Relaxed point defects in Ga2In4SbAs5 (Pmm2)

Each is one defect in a periodic cell, named by the atoms that it adds and removes. Nearby atoms may have rearranged, and its site needn't be the most stable one. Unless it was free, the lattice is the bulk crystal's, which may come from another functional.

Sb in place of one In atom (As20Ga8In15Sb5, charge -2), loosely relaxed in r2SCAN:
48
Lattice="-8.5313 0 6.0542 8.5313 0 6.0542 0 12.7827 0" pbc="T T T"
In -0.048 4.227 0.071
In 0.09 8.344 0.064
As -2.136 4.337 1.639
As -2.093 8.34 1.572
As 2.168 8.615 1.712
Sb 2.51 2.839 2.409
Ga -2.164 6.38 3.038
Ga 2.092 6.491 3.102
In -2.108 10.52 3.058
In -1.982 2.184 3.178
In 2.125 10.781 3.197
As -0.026 6.334 4.443
As 4.265 6.33 4.424
As -4.22 6.224 4.46
As -4.222 2.029 4.554
As 0.213 1.989 4.584
As 4.161 2.051 4.611
As -4.263 10.594 4.601
As -0.039 10.684 4.701
As 4.275 10.66 4.717
Ga -4.3 12.717 5.859
Ga -0.121 0.037 5.989
Ga 4.234 12.778 5.986
In -0.001 4.168 6.057
In 4.274 4.23 6.114
In -4.32 8.359 6.067
In -0.014 8.407 6.104
In 4.262 8.388 6.112
In -4.331 4.004 6.325
As -6.476 5.523 6.924
Sb -6.411 0.155 7.419
Sb 6.402 0.006 7.452
Sb 2.069 12.711 7.469
Sb -2.233 12.758 7.508
As 2.122 4.389 7.65
As -2.18 8.378 7.633
As -2.093 4.367 7.66
As 2.126 8.296 7.675
Ga -2.142 6.39 9.044
In 2.152 2.197 9.101
In 2.128 10.491 9.129
In -2.194 2.226 9.201
Ga 2.155 6.325 9.166
In -2.154 10.521 9.175
As -0.066 6.33 10.423
As 0.001 2.063 10.648
As 0.013 10.598 10.7
Ga -0.014 12.742 11.942

Sb in place of one In atom (As20Ga8In15Sb5, charge -4), loosely relaxed in r2SCAN:
48
Lattice="-8.5313 0 6.0542 8.5313 0 6.0542 0 12.7827 0" pbc="T T T"
In 0.054 4.083 0.144
Sb 2.138 0.208 1.529
As -2.109 4.377 1.631
As -2.067 8.417 1.555
As 2.137 8.395 1.791
Sb 2.099 3.421 2.427
Ga -2.119 6.459 3.005
Ga 2.133 6.098 3.053
In -2.101 10.538 3.14
In 2.137 10.661 3.102
In -1.997 2.228 3.178
As -4.144 6.226 4.386
As -0.035 6.377 4.431
As 4.296 6.37 4.436
As -4.228 1.981 4.602
As 0.207 2.059 4.587
As 4.059 2.06 4.577
As -4.289 10.557 4.641
As 0.023 10.695 4.707
As 4.246 10.7 4.71
Ga -4.367 12.666 5.946
Ga -0.045 0.06 5.981
Ga 4.312 0.07 5.978
In -0.047 4.238 6.071
In 4.311 4.227 6.078
In -8.43 8.311 6.096
In -4.361 8.29 6.083
In -0.019 8.419 6.102
In 4.286 8.422 6.099
In -4.356 3.976 6.324
As -6.378 5.578 6.436
Sb 2.134 12.731 7.483
Sb -2.192 12.766 7.49
Sb 6.456 12.778 7.492
As 2.13 4.38 7.638
As -2.199 8.41 7.611
As -2.144 4.363 7.701
As 2.135 8.26 7.678
In 2.137 2.212 9.142
Ga -2.165 6.451 9.056
In 2.135 10.474 9.108
In -2.254 2.207 9.242
Ga 2.148 6.279 9.213
In -2.164 10.53 9.197
As -0.121 6.271 10.42
As -0.026 1.979 10.659
As 0.027 10.571 10.696
Ga 0.105 12.672 12.018

Sb in place of one In atom (As20Ga8In15Sb5, charge -6), relaxed in r2SCAN:
48
Lattice="-8.5313 0 6.0542 8.5313 0 6.0542 0 12.7827 0" pbc="T T T"
As -2.041 8.437 1.554
As -1.926 4.372 1.67
As 2.13 8.274 1.695
Sb 2.333 2.024 1.756
In 2.15 11.09 2.434
In -2.144 2.026 2.957
Ga -2.069 6.46 2.991
Ga 2.135 5.853 3.145
In -2.055 10.58 3.168
Sb 2.125 3.112 4.318
As -4.228 6.433 4.257
As -4.262 1.9 4.535
As -0.083 6.401 4.499
As 4.345 6.411 4.507
As -4.289 10.634 4.576
As 0.177 10.7 4.556
As 4.097 10.704 4.559
As -0.303 2.02 4.87
As 4.535 2.012 4.921
In -4.169 4.237 5.734
In -8.41 8.441 6.044
In -4.394 8.421 6.054
In -0.064 8.543 6.073
In 4.319 8.554 6.089
Ga -0.133 12.627 6.067
Ga 4.391 12.605 6.107
In -0.216 4.358 6.229
In 4.461 4.369 6.24
Ga -4.963 12.603 6.154
Ga -7.656 12.72 6.357
As -6.425 4.581 6.984
Sb -2.435 12.606 7.334
Sb 6.731 12.628 7.31
Sb 2.118 12.74 7.464
As 2.117 4.398 7.608
As 2.12 8.327 7.582
As -2.228 8.443 7.606
As -2.358 4.38 7.719
In -2.203 2.04 9.02
Ga -2.198 6.465 9.048
In 2.095 2.22 9.14
Ga 2.122 6.36 9.055
In 2.089 10.468 9.11
In -2.17 10.558 9.26
As -0.048 6.43 10.326
As -0.056 1.868 10.612
As 0.025 10.714 10.717
In -0.133 4.212 11.772

Sb in place of one In atom (As20Ga8In15Sb5, charge -1, atomic moments summing to 0.4 μB), loosely relaxed in r2SCAN:
48
Lattice="-8.5313 0 6.0542 8.5313 0 6.0542 0 12.7827 0" pbc="T T T"
In 0.051 8.384 0.048
As -2.149 4.353 1.625
As -2.106 8.357 1.581
As 2.14 8.545 1.688
Sb 2.341 2.73 2.63
Ga -2.141 6.388 3.026
In -2.036 2.194 3.144
Ga 2.112 6.462 3.106
In -2.124 10.523 3.087
In 2.131 10.702 3.175
As -4.219 6.299 4.417
As -0.019 6.345 4.438
As 4.261 6.339 4.429
As -4.237 2.039 4.587
As 0.165 2.039 4.576
As 4.197 2.036 4.639
As -4.275 10.615 4.624
As -0.023 10.659 4.684
As 4.286 10.651 4.683
Ga -0.036 0 5.945
Ga -4.276 12.729 5.892
Ga 4.263 12.745 5.972
In -0.011 4.221 6.076
In 4.261 4.249 6.109
In 8.454 4.234 6.078
In -4.318 8.382 6.084
In -0.009 8.409 6.115
In 4.261 8.405 6.112
In -4.269 4.154 6.166
As -6.442 5.364 6.972
Sb -6.4 0.112 7.442
Sb 2.109 12.729 7.466
Sb -2.165 12.76 7.465
Sb 6.41 12.77 7.462
As -2.174 8.371 7.636
As -2.125 4.353 7.669
As 2.118 4.389 7.655
As 2.129 8.314 7.676
In 2.145 2.205 9.114
Ga -2.154 6.391 9.058
In 2.131 10.504 9.134
In -2.182 2.195 9.184
Ga 2.137 6.339 9.156
In -2.132 10.529 9.156
As -0.067 6.347 10.434
As -0.005 2.053 10.65
As 0.016 10.622 10.697
Ga -0.006 12.747 11.959

Sb in place of one In atom (As20Ga8In15Sb5, charge -3, atomic moments summing to 0.5 μB), loosely relaxed in r2SCAN:
48
Lattice="-8.5313 0 6.0542 8.5313 0 6.0542 0 12.7827 0" pbc="T T T"
In 0.086 4.083 0.226
As -2.129 4.339 1.621
As -2.086 8.369 1.564
As 2.131 8.54 1.791
Sb 2.124 3.224 2.35
Ga -2.147 6.391 2.995
Ga 2.134 6.237 3.074
In -2.112 10.518 3.106
In -2.017 2.206 3.186
In 2.134 10.764 3.175
As -4.189 6.248 4.406
As -0.031 6.325 4.419
As 4.296 6.324 4.424
As -4.249 2.028 4.593
As 0.203 2.033 4.572
As 4.063 2.03 4.572
As -4.281 10.577 4.637
As -0.01 10.675 4.711
As 4.277 10.679 4.712
Ga -4.331 12.709 5.913
Ga -0.052 0.041 5.976
Ga 4.318 0.043 5.981
In -0.025 4.194 6.074
In 4.291 4.19 6.075
In -8.438 8.34 6.106
In -4.36 8.329 6.107
In -0.008 8.392 6.09
In 4.274 8.394 6.09
In -4.349 4.061 6.3
As -6.386 5.715 6.686
Sb -6.398 0.216 7.514
Sb 2.131 12.711 7.464
Sb -2.19 12.771 7.486
Sb 6.458 12.771 7.488
As 2.132 4.381 7.637
As -2.18 8.365 7.62
As -2.131 4.337 7.683
As 2.133 8.28 7.667
In 2.132 2.196 9.108
Ga -2.122 6.389 9.056
In 2.134 10.48 9.121
In -2.246 2.201 9.246
Ga 2.136 6.308 9.174
In -2.156 10.517 9.158
As -0.075 6.255 10.462
As -0.014 2.029 10.65
As 0.014 10.583 10.687
Ga 0.066 12.71 11.97

Sb in place of one In atom (As20Ga8In15Sb5, charge -5, atomic moments summing to 0.6 μB), loosely relaxed in r2SCAN:
48
Lattice="-8.5313 0 6.0542 8.5313 0 6.0542 0 12.7827 0" pbc="T T T"
Sb -1.788 12.645 1.271
As -2.063 8.41 1.533
As 2.133 8.462 1.638
Sb 2.381 1.965 1.691
As -1.958 4.362 1.672
In 2.15 11.268 2.458
In -2.079 2.032 3.007
Ga 2.134 6.267 3.004
Ga -2.081 6.445 2.979
In -2.033 10.564 3.134
Sb 2.125 3.034 4.201
As -4.235 6.411 4.269
As -0.052 6.369 4.453
As 4.305 6.372 4.465
As -4.267 10.615 4.538
As -4.235 1.94 4.552
As 0.182 10.681 4.554
As 4.086 10.688 4.56
As -0.213 1.979 4.94
As 4.437 1.968 5.005
In -4.178 4.262 5.815
In -8.449 8.446 6.018
In -4.356 8.424 6.024
In -0.047 8.508 6.05
In 4.286 8.519 6.064
Ga -4.914 12.588 6.052
Ga -0.129 12.558 6.119
In -0.177 4.347 6.227
In 4.424 4.353 6.244
Ga 4.379 12.529 6.172
Ga -7.68 12.712 6.269
As -6.419 4.622 7.126
Sb -2.447 12.612 7.352
Sb 2.109 12.703 7.515
As 2.118 4.367 7.624
As 2.114 8.298 7.579
As -2.214 8.416 7.591
As -2.317 4.36 7.726
Ga -2.196 6.442 9.036
In -2.277 2.034 9.08
Ga 2.116 6.344 9.054
In 2.08 10.423 9.123
In 2.09 2.201 9.167
In -2.187 10.538 9.24
As -0.048 6.414 10.34
As -0.079 1.911 10.646
As 0.002 10.704 10.696
In -0.109 4.245 11.851

Sb in place of one Ga atom (As20Ga7In16Sb5, charge -2), loosely relaxed in r2SCAN:
48
Lattice="-8.5313 0 6.0542 8.5313 0 6.0542 0 12.7827 0" pbc="T T T"
As -2.137 4.397 1.624
As -2.054 8.433 1.557
As 2.141 8.061 1.69
In 2.139 10.391 2.932
In 2.133 2.256 3.027
Ga -2.322 6.453 2.98
In -2.13 2.211 3.077
In -2.08 10.575 3.067
Sb 2.09 5.884 3.781
As -4.347 6.469 4.359
As 4.746 6.397 4.544
As 0.009 2.06 4.593
As 4.254 2.071 4.598
As -4.269 2.168 4.618
As -0.532 6.386 4.59
As -4.242 10.718 4.552
As 0.069 10.674 4.58
As 4.204 10.677 4.585
Ga -4.281 0.032 5.852
Ga 0.023 12.759 5.887
Ga 4.243 12.765 5.884
In -0.037 4.279 6.044
In 4.318 4.303 6.038
In 8.486 4.416 6.048
In -4.208 4.434 6.057
In -8.352 8.53 6.067
In -4.431 8.539 6.065
In -0.088 8.496 6.074
In 4.361 8.487 6.067
Sb -2.135 0 7.388
Sb 6.404 0.007 7.382
Sb -6.397 12.746 7.424
Sb 2.134 0.029 7.453
As -6.399 4.401 7.553
As 2.141 4.428 7.585
As -2.201 8.43 7.618
As 2.138 8.359 7.557
As -2.116 4.398 7.685
In -2.145 2.209 9.131
In 2.138 2.303 9.124
Ga 2.134 6.392 9.058
Ga -1.942 6.451 9.05
In 2.136 10.525 9.076
In -2.179 10.569 9.13
As 0.089 6.462 10.42
As -0.013 10.712 10.613
As 0.004 2.16 10.661
Ga 0.022 0.031 11.905

Sb in place of one Ga atom (As20Ga7In16Sb5, charge -4), loosely relaxed in r2SCAN:
48
Lattice="-8.5313 0 6.0542 8.5313 0 6.0542 0 12.7827 0" pbc="T T T"
As -2.079 4.374 1.497
As -2.08 8.356 1.492
As 2.25 4.728 1.661
As 2.254 8.004 1.657
In 2.2 2.38 2.902
Ga -2.461 6.366 2.879
In 2.204 10.352 2.893
In -2.067 2.244 3.041
In -2.062 10.481 3.041
As -4.533 6.361 4.284
Sb 1.186 6.379 4.278
As 4.299 6.361 4.272
As 0.1 2.089 4.546
As 0.104 10.656 4.545
As -4.143 2.069 4.649
As 4.243 2.084 4.604
As 4.243 10.645 4.602
As -4.136 10.661 4.651
As -1.476 6.382 5.008
Ga 0.058 12.765 5.853
Ga 4.276 12.755 5.87
In 0.15 4.342 5.983
In 4.304 4.38 6.009
In 4.301 8.348 6.003
In 0.149 8.415 5.997
Ga -4.134 12.757 5.951
In -8.326 4.329 6.116
In -4.247 4.353 6.058
In -8.327 8.393 6.115
In -4.239 8.374 6.053
Sb 6.434 12.754 7.408
Sb -6.308 12.76 7.451
Sb -2.016 12.758 7.513
Sb 2.177 12.754 7.463
As -2.038 4.361 7.634
As -2.039 8.381 7.642
As 2.194 4.31 7.674
As 2.198 8.415 7.678
Ga 1.975 6.36 9.032
Ga -2.114 6.368 9.099
In 2.229 2.196 9.203
In -2.106 2.271 9.194
In -2.101 10.47 9.201
In 2.237 10.527 9.206
As -0.033 6.361 10.449
As 0.063 2.082 10.712
As 0.069 10.644 10.715
Ga 0.086 12.755 11.975

Sb in place of one Ga atom (As20Ga7In16Sb5, charge -6), loosely relaxed in r2SCAN:
48
Lattice="-8.5313 0 6.0542 8.5313 0 6.0542 0 12.7827 0" pbc="T T T"
As -1.877 8.493 1.524
As -2.03 4.451 1.605
As 1.699 6.43 1.784
Ga -2.311 6.547 2.938
In 2.143 9.577 2.851
In 2.162 2.02 2.955
In -2.063 2.214 2.986
In -2.05 10.588 3.111
Sb 1.742 6.501 4.352
As 4.627 6.472 4.441
As -4.369 6.561 4.371
As -4.183 2.099 4.546
As 0.046 2.093 4.59
As 4.235 2.131 4.649
As -4.195 10.568 4.592
As 0.143 10.756 4.577
As 4.096 10.729 4.66
As -0.994 6.538 4.966
Ga -4.309 12.721 5.778
Ga 4.305 0.012 5.946
In -4.051 4.415 5.916
In 0.139 4.36 5.966
Ga -0.008 12.776 5.961
In 4.395 4.435 6.053
In 4.484 8.522 6.125
In -0.133 8.722 6.235
In -7.938 8.742 6.275
In -4.915 8.447 6.513
As -6.256 4.073 7.345
Sb -2.215 0.001 7.405
Sb -6.387 12.447 7.42
Sb 6.523 12.774 7.353
Sb 2.162 0.081 7.481
As 2.216 4.458 7.628
As 2.188 8.392 7.561
As -2.015 4.425 7.651
As -2.329 8.466 7.664
In -2.211 2.247 9.088
In 2.168 2.33 9.148
Ga 2.117 6.449 9.092
Ga -1.92 6.489 9.073
In 2.206 10.547 9.089
In -2.312 10.578 9.198
As 0.095 6.589 10.474
As -0.036 10.714 10.503
As -0.03 2.153 10.587
Ga 0.118 0.01 11.807
In 0.043 4.438 12.034

Sb in place of one Ga atom (As20Ga7In16Sb5, charge +1, atomic moments summing to 0.6 μB), relaxed in r2SCAN:
48
Lattice="-8.5313 0 6.0542 8.5313 0 6.0542 0 12.7827 0" pbc="T T T"
As -2.166 4.435 1.548
As 2.115 4.435 1.549
As -2.166 8.348 1.546
As 2.116 8.348 1.549
In -2.215 2.259 2.995
In 2.168 2.259 2.996
Ga -2.162 6.392 3.02
Ga 2.109 6.392 3.023
In -2.219 10.524 2.992
In 2.168 10.525 2.996
As -4.286 6.392 4.376
As -0.028 6.392 4.369
As 4.233 6.391 4.377
As -0.024 2.328 4.46
As -0.026 10.455 4.456
As -4.278 2.134 4.612
As 4.231 2.132 4.612
As -4.279 10.65 4.612
As 4.229 10.651 4.613
Ga -4.33 0.001 5.831
Ga 4.285 0.001 5.835
Sb -0.023 -0.001 5.856
In 8.507 4.334 6.069
In -4.281 4.355 6.068
In -0.027 4.402 6.103
In 4.229 4.354 6.068
In -4.281 8.429 6.068
In -0.028 8.383 6.102
In 4.228 8.429 6.068
In 8.508 8.45 6.069
Sb -6.432 0.001 7.404
Sb 6.39 0.001 7.405
Sb -2.339 0.001 7.556
Sb 2.293 0.001 7.559
As -2.162 4.431 7.635
As 2.111 4.43 7.633
As -2.163 8.353 7.636
As 2.109 8.355 7.633
In -2.159 2.296 9.148
In 2.112 2.298 9.149
Ga -2.154 6.392 9.103
Ga 2.103 6.392 9.097
In -2.161 10.488 9.149
In 2.111 10.487 9.149
As -0.024 6.392 10.448
As -0.023 2.117 10.661
As -0.025 10.667 10.661
Ga -0.022 0.001 11.918

Sb in place of one Ga atom (As20Ga7In16Sb5, charge -1, atomic moments summing to 0.5 μB), relaxed in r2SCAN:
48
Lattice="-8.5313 0 6.0542 8.5313 0 6.0542 0 12.7827 0" pbc="T T T"
As -2.108 4.421 1.63
As -2.095 8.44 1.584
As 2.134 8.099 1.692
In -2.106 2.208 3.043
In 2.132 2.198 3.04
Ga -2.273 6.462 3.01
In 2.135 10.411 2.954
In -2.115 10.583 3.099
Sb 2.131 5.734 3.613
As -4.329 6.441 4.372
As 4.642 6.475 4.548
As -4.246 2.114 4.573
As 0.004 2.126 4.604
As 4.261 2.128 4.604
As -0.378 6.471 4.551
As -4.272 10.673 4.597
As 0.051 10.727 4.579
As 4.219 10.727 4.579
Ga -4.275 0.006 5.862
Ga 0.028 0.03 5.885
Ga 4.244 0.031 5.883
In -4.196 4.354 5.998
In -0.068 4.344 6.084
In 4.332 4.348 6.08
In -8.427 8.479 6.114
In -4.367 8.478 6.114
In -0.059 8.569 6.096
In 4.328 8.569 6.097
Sb 2.136 0.03 7.448
As -6.4 4.243 7.423
Sb -6.394 12.728 7.415
Sb -2.128 12.775 7.388
Sb 6.399 12.776 7.388
As 2.133 4.435 7.586
As -2.168 8.438 7.639
As 2.134 8.38 7.588
As -2.159 4.42 7.687
In -2.159 2.205 9.099
In 2.134 2.287 9.111
Ga 2.133 6.396 9.057
Ga -1.99 6.461 9.066
In 2.135 10.544 9.093
In -2.147 10.582 9.153
As 0.065 6.44 10.427
As -0.018 2.112 10.627
As 0.01 10.674 10.652
Ga 0.017 0.006 11.919
In -0.072 4.353 12.051

Sb in place of one Ga atom (As20Ga7In16Sb5, charge -3, atomic moments summing to 0.5 μB), loosely relaxed in r2SCAN:
48
Lattice="-8.5313 0 6.0542 8.5313 0 6.0542 0 12.7827 0" pbc="T T T"
As -2.044 4.376 1.542
As -2.043 8.362 1.541
As 2.229 4.655 1.628
As 2.233 8.078 1.63
In 2.194 2.345 2.914
Ga -2.329 6.371 2.941
In 2.194 10.387 2.915
In -2.089 2.225 3.047
In -2.089 10.514 3.045
Sb 1.388 6.363 4.124
As -4.445 6.369 4.312
As 4.358 6.365 4.393
As 0.083 2.056 4.535
As 0.082 10.674 4.534
As -4.196 2.09 4.612
As 4.225 2.082 4.629
As -4.196 10.649 4.612
As 4.226 10.645 4.628
As -1.373 6.364 5.138
In 0.127 4.296 5.945
In 0.131 8.431 5.941
Ga -4.178 12.761 5.891
Ga 0.039 12.756 5.874
Ga 4.257 12.754 5.885
In -8.352 4.315 6.088
In -4.216 4.342 6.072
In 4.341 4.344 6.067
In -8.349 8.419 6.092
In -4.217 8.398 6.071
In 4.342 8.384 6.066
Sb -6.313 12.757 7.436
Sb 6.423 12.76 7.399
Sb -2.067 12.756 7.478
Sb 2.154 12.758 7.462
As 2.175 4.364 7.64
As 2.174 8.37 7.638
As -2.04 4.319 7.664
As -2.039 8.409 7.66
Ga -2.109 6.366 9.071
Ga 2.018 6.369 9.068
In -2.143 2.226 9.206
In 2.178 2.22 9.152
In -2.142 10.5 9.205
In 2.178 10.512 9.152
As -0.027 6.369 10.452
As 0.041 2.075 10.695
As 0.042 10.656 10.695
Ga 0.078 12.757 11.971

Sb in place of one Ga atom (As20Ga7In16Sb5, charge -5, atomic moments summing to 0.5 μB), loosely relaxed in r2SCAN:
48
Lattice="-8.5313 0 6.0542 8.5313 0 6.0542 0 12.7827 0" pbc="T T T"
In 0.495 8.733 0.39
As -2.055 4.444 1.622
As 1.882 6.42 1.577
As -1.956 8.449 1.606
In 2.156 9.741 2.877
In 2.149 2.009 3.042
In -2.05 2.193 2.981
Ga -2.362 6.494 3.014
In -2.103 10.579 3.142
Sb 1.95 6.872 4.096
As -4.377 6.564 4.441
As -4.208 2.095 4.496
As 4.728 6.434 4.461
As 0.028 2.128 4.632
As -4.259 10.547 4.617
As 0.099 10.737 4.589
As 4.256 2.103 4.658
As -0.64 6.527 4.74
As 4.145 10.711 4.654
Ga -4.351 12.736 5.76
Ga -0.012 0.002 5.937
In -4.141 4.364 5.921
Ga 4.293 12.772 5.959
In -0.045 4.365 6.09
In 4.393 4.404 6.05
In 4.484 8.501 6.118
In -0.184 8.696 6.252
In -4.856 8.498 6.623
As -6.312 3.992 7.361
Sb -6.409 12.503 7.416
Sb 6.513 12.746 7.358
Sb -2.228 12.766 7.36
Sb 2.138 0.055 7.468
As 2.174 8.38 7.528
As 2.178 4.501 7.555
As -2.136 4.442 7.694
As -2.316 8.442 7.71
In -2.214 2.204 9.057
In 2.14 2.344 9.071
Ga -1.828 6.493 9.114
Ga 2.151 6.458 9.081
In 2.181 10.521 9.069
In -2.258 10.598 9.193
As 0.163 6.594 10.51
As -0.016 10.651 10.549
As -0.039 2.145 10.558
Ga 0.099 -0.001 11.792
In 0.005 4.407 12.023

Sb in place of one As atom (As19Ga8In16Sb5, charge -2), loosely relaxed in r2SCAN:
48
Lattice="-8.5313 0 6.0542 8.5313 0 6.0542 0 12.7827 0" pbc="T T T"
As -2.127 4.351 1.55
As -2.086 8.342 1.605
Sb 2.134 4.858 1.773
In 2.134 2.308 2.932
Ga -2.17 6.313 3.024
In -2.103 10.537 3.047
In 2.136 10.481 2.981
In -2.104 2.207 3.07
Ga 2.136 7.566 4.001
As -4.266 6.359 4.349
As -0.145 6.324 4.426
As 4.413 6.326 4.43
As -4.264 2.094 4.576
As 0.048 2.053 4.579
As 4.22 2.051 4.58
As 0.007 10.648 4.595
As 4.263 10.647 4.598
As -4.243 10.661 4.58
Ga 0.007 12.746 5.867
Ga 4.262 12.746 5.87
Ga -4.27 12.771 5.86
In -4.27 8.426 6.025
In -8.477 4.304 6.062
In -4.318 4.304 6.062
In -0.029 4.269 6.052
In 4.296 4.268 6.052
In -0.056 8.406 6.077
In 4.33 8.406 6.083
Sb 2.133 12.745 7.424
Sb -6.396 12.773 7.409
Sb -2.131 12.764 7.402
Sb 6.403 12.763 7.4
As -2.136 4.352 7.604
As 2.134 4.405 7.596
As -6.394 8.246 7.556
As 2.135 8.35 7.624
As -2.172 8.342 7.658
In -2.158 2.21 9.125
In 2.135 2.227 9.075
Ga -2.094 6.316 9.079
Ga 2.132 6.382 9.084
In -2.16 10.537 9.101
In 2.135 10.505 9.123
As 0.001 6.36 10.405
As 0.002 2.094 10.63
As -0.02 10.661 10.634
Ga 0.011 12.771 11.913
In 0.011 8.428 12.081

Sb in place of one As atom (As19Ga8In16Sb5, charge -4), relaxed in r2SCAN:
48
Lattice="-8.5313 0 6.0542 8.5313 0 6.0542 0 12.7827 0" pbc="T T T"
In 0 4.381 0.049
As -2.16 4.568 1.603
As 2.108 8.442 1.551
Ga 2.355 6.353 2.843
In -1.999 2.299 3.017
In 2.019 10.66 3.026
In -2.079 10.578 3.052
In 1.947 2.55 3.218
Ga -1.901 6.717 3.327
Sb 0.313 4.997 3.731
As -4.245 6.587 4.315
As 4.262 6.461 4.41
As -4.173 2.061 4.519
As 4.186 2.111 4.587
As 4.149 10.688 4.624
As -0.013 10.385 4.667
As -4.209 10.725 4.662
As -0.105 1.817 4.835
In -0.128 7.683 5.614
In -4.098 4.398 5.758
Ga 4.2 0.022 5.898
Ga -0.101 12.472 5.93
Ga -4.285 0.052 5.954
In 4.286 4.338 6.048
In 4.124 8.494 6.149
In -4.22 8.497 6.158
In 0.038 4.202 6.333
As -6.155 4.4 7.302
Sb 6.391 0.034 7.39
Sb -6.457 0.204 7.477
As 6.356 8.428 7.546
Sb -2.189 12.69 7.534
Sb 2.076 12.718 7.467
As -2.047 8.393 7.634
As 1.93 8.387 7.6
As -2.204 4.445 7.679
As 2.217 4.423 7.754
In -2.197 2.227 9.107
In 2.143 2.202 9.144
Ga -2.177 6.479 9.127
Ga 2.133 6.49 9.138
In -2.206 10.459 9.231
In 2.226 10.461 9.155
As -0.034 6.405 10.438
As -0.041 2.162 10.641
As 0.032 10.73 10.632
Ga -0.003 0.042 11.915
In -0.037 8.504 12.074

Sb in place of one As atom (As19Ga8In16Sb5, charge -3, atomic moments summing to 0.4 μB), loosely relaxed in r2SCAN:
48
Lattice="-8.5313 0 6.0542 8.5313 0 6.0542 0 12.7827 0" pbc="T T T"
In 0.011 4.366 0.025
As -2.144 8.446 1.527
As 2.157 8.464 1.533
Ga 2.276 6.426 2.896
Ga -2.154 6.444 2.963
In -2.013 2.306 3.053
In 1.948 2.44 3.119
In -2.066 10.605 3.083
In 2.057 10.642 3.059
Sb 0.089 5.203 3.741
As -4.205 6.516 4.374
As 4.242 6.477 4.41
As -4.184 2.075 4.547
As 4.17 2.078 4.546
As -4.219 10.715 4.639
As 4.19 10.697 4.644
As 0.004 10.436 4.68
As -0.052 1.907 4.809
In -0.057 7.805 5.743
Ga -4.261 0.037 5.94
Ga 4.226 0.028 5.917
In -4.12 4.348 5.888
Ga -0.022 12.545 5.903
In 4.171 4.312 5.951
In -4.167 8.515 6.149
In 4.168 8.498 6.157
In 0.001 4.239 6.321
Sb 6.414 0.044 7.405
As -6.222 4.428 7.411
Sb -6.431 0.131 7.452
As 6.287 4.42 7.492
Sb -2.139 12.715 7.49
Sb 2.11 12.736 7.478
As 2.011 8.372 7.641
As -2.192 4.439 7.731
As 2.197 4.428 7.737
As -2.041 8.402 7.678
In -2.174 2.206 9.126
In 2.153 2.209 9.142
Ga -2.177 6.477 9.154
Ga 2.177 6.469 9.155
In -2.194 10.5 9.217
In 2.19 10.485 9.16
As -0.005 6.411 10.452
As -0.013 2.143 10.65
As 0.016 10.717 10.65
Ga 0.012 0.029 11.924
In 0.004 8.493 12.096

As in place of one In atom (As21Ga8In15Sb4, charge -2), loosely relaxed in r2SCAN:
48
Lattice="-8.5313 0 6.0542 8.5313 0 6.0542 0 12.7827 0" pbc="T T T"
In 0.033 8.449 0.036
As -2.085 4.421 1.602
As -2.141 8.378 1.556
As 2.133 8.415 1.637
Ga 2.133 6.259 2.945
In 2.133 10.822 2.861
In -2.028 2.19 3.031
Ga -2.109 6.411 3.035
In -2.114 10.535 3.112
As 2.133 2.815 3.814
As -4.248 6.416 4.381
As 0.009 6.362 4.394
As 4.26 6.362 4.391
As -4.194 2.095 4.552
As 0.07 10.649 4.588
As 4.196 10.649 4.588
As -4.274 10.666 4.623
As -0.056 2.04 4.811
As 4.322 2.04 4.813
Ga -4.427 0.007 5.9
In -4.27 4.323 6.011
In 0.024 8.434 6.049
In 4.243 8.433 6.049
Ga -0.041 12.666 5.979
Ga 4.31 12.666 5.979
In -0.013 4.319 6.109
In 4.281 4.322 6.11
In -4.299 8.451 6.09
Sb -2.224 12.723 7.418
Sb 6.492 12.721 7.419
As -6.399 4.28 7.513
Sb 2.134 12.754 7.47
Sb -6.399 0.571 7.555
As 2.133 8.346 7.643
As -2.125 8.381 7.608
As -2.179 4.417 7.653
As 2.133 4.423 7.659
In -2.239 2.189 9.086
In 2.133 2.243 9.145
Ga -2.155 6.41 9.08
Ga 2.134 6.381 9.121
In 2.134 10.518 9.13
In -2.153 10.537 9.165
As -0.018 6.416 10.431
As -0.071 2.095 10.605
As 0.008 10.664 10.676
Ga 0.162 0.006 11.952
In 0.004 4.324 12.064

As in place of one In atom (As21Ga8In15Sb4, charge -4), loosely relaxed in r2SCAN:
48
Lattice="-8.5313 0 6.0542 8.5313 0 6.0542 0 12.7827 0" pbc="T T T"
As 1.867 4.492 1.386
As -2.052 8.306 1.606
As 2.076 8.403 1.598
As -2.865 4.476 2.379
In 2.082 2.343 2.842
Ga 2.204 6.327 2.944
In -2.123 10.625 2.922
In 2.147 10.552 3.108
In -2.108 2.231 3.315
Ga -2.048 6.467 3.319
As 4.213 1.965 4.333
As 4.296 6.41 4.282
As 0.154 6.438 4.468
As -4.295 6.494 4.512
As 0.132 2.096 4.647
As 4.353 10.621 4.584
As -4.207 10.685 4.626
As -0.017 10.684 4.592
As -4.339 2.054 4.718
In 4.525 4.19 5.741
Ga 4.316 0.003 5.804
Ga 0.071 12.766 5.901
Ga -4.319 12.762 5.966
In 0.118 4.337 6.145
In -4.371 4.36 6.148
In 4.355 8.369 6.066
In 0.087 8.496 6.108
In -4.295 8.495 6.164
As 7.03 4.16 6.389
Sb -2.098 0.009 7.403
Sb 6.462 0.185 7.365
Sb -6.494 12.735 7.411
Sb 2.229 12.76 7.404
As 2.377 4.428 7.5
As -2.116 4.393 7.599
As -2.077 8.331 7.63
As 2.234 8.392 7.627
In 2.139 2.274 9.049
In -1.974 2.227 9.139
Ga -1.982 6.341 9.127
Ga 2.095 6.371 9.089
In -2.06 10.531 9.057
In 2.182 10.549 9.144
As 0.049 6.02 10.558
As 0.112 2.317 10.71
As 0.014 10.611 10.667
Ga 0.024 0.08 11.747
In 0.013 8.246 12.009
